Relaxed point defects in Ba2HoCu2CoO7 (Pmmm)

Each is one defect in a periodic cell, named by the atoms that it adds and removes. Nearby atoms may have rearranged, and its site needn't be the most stable one. Unless it was free, the lattice is the bulk crystal's, which may come from another functional.

One interstitial B atom (BBa16Co8Cu16Ho8O56, net moment 1 μB), relaxed in r2SCAN+U with the lattice free:
105
Lattice="-7.6867 7.7284 0.0018 -7.6861 -7.7278 -0.007 -19.2121 0.008 11.948" pbc="T T T"
Ho -3.901 -3.878 0
Ho -0.05 -0.001 0.018
Ho -7.733 3.871 0.013
Ho -3.892 3.874 0.022
Ho -11.596 -0.004 0.076
Ho -7.743 -0.007 0.113
Ho -3.869 -0.005 0.056
O -13.503 3.887 1.349
O -11.577 -5.801 1.445
O -13.503 -3.895 1.355
O -9.656 -3.872 1.404
O -15.438 -1.94 1.391
O -11.565 -1.938 1.39
O -17.342 -0.005 1.437
O -13.513 -0.003 1.427
O -15.437 1.932 1.388
O -11.566 1.932 1.394
O -9.66 3.863 1.405
O -7.733 -1.936 1.454
O -9.659 0.001 1.487
O -5.813 -0.004 1.527
O -7.735 1.931 1.463
O -11.577 5.793 1.456
Cu -9.659 -5.803 1.573
Cu -13.502 -1.954 1.64
Cu -9.654 -1.936 1.618
Cu -5.811 -1.935 1.591
Cu -13.504 1.948 1.638
Cu -9.656 1.932 1.601
Cu -5.811 1.927 1.597
Cu -9.661 5.793 1.575
Ba -15.463 -0.006 3.596
Ba -15.478 -3.908 3.676
Ba -11.51 -3.923 3.684
Ba -11.513 -0.004 3.674
Ba -15.491 3.893 3.674
Ba -11.524 3.909 3.675
O -13.488 -2.118 3.823
Ba -19.3 -0.005 3.77
Ba -7.718 -0.008 3.788
O -13.496 2.113 3.827
O -9.637 -1.9 4.127
O -17.328 -1.857 4.182
O -17.325 1.823 4.16
O -9.645 1.912 4.159
O -13.496 -5.727 4.263
O -13.498 5.718 4.274
O -13.571 -0.006 5.491
Co -13.512 -2.167 5.638
Co -13.52 2.165 5.643
O -17.486 -3.828 5.88
O -17.537 3.703 5.933
Co -17.409 -5.755 5.986
Co -17.371 -1.938 6
O -21.328 0 5.965
Co -17.383 1.885 5.992
Co -17.372 5.835 5.987
Co -21.218 -1.921 6.074
O -10.004 0.167 6.065
Co -21.212 1.92 6.072
O -17.376 -0.04 6.165
O -21.265 3.792 6.25
O -21.252 -3.794 6.255
B -13.482 -0.003 6.837
O -13.448 -1.228 7.475
O -13.465 1.224 7.472
O -17.384 -2.029 7.836
O -24.941 2.05 7.829
O -24.942 -1.951 7.852
O -21.186 -1.86 7.897
O -21.162 1.867 7.896
O -17.383 1.958 7.851
Ba -23.167 -3.836 8.246
Ba -19.203 3.859 8.214
Ba -19.246 -3.85 8.262
Ba -23.053 0.02 8.289
Ba -19.309 -0.003 8.279
Ba -23.12 3.858 8.29
Ba -26.579 0.032 8.494
Ba -15.766 -0.009 8.461
Cu -25.045 -5.78 10.408
Cu -25.007 -1.934 10.438
Cu -21.187 -1.939 10.361
Cu -21.18 1.951 10.364
Cu -25.045 5.785 10.431
O -23.115 -5.803 10.512
O -25.027 -3.86 10.508
O -21.188 -3.893 10.485
Cu -28.864 -1.899 10.452
O -19.273 -1.944 10.526
Cu -28.871 1.912 10.456
O -19.27 1.948 10.529
Cu -25.005 1.953 10.469
O -25.026 3.871 10.531
O -21.183 3.905 10.495
O -23.112 5.81 10.521
O -26.937 -1.908 10.562
O -23.095 -1.935 10.572
O -21.19 0.006 10.566
O -17.371 0 10.582
O -26.939 1.93 10.567
O -23.092 1.951 10.566
O -28.865 0.007 10.651
O -24.994 0.013 10.654
Ho -26.944 -3.866 11.942
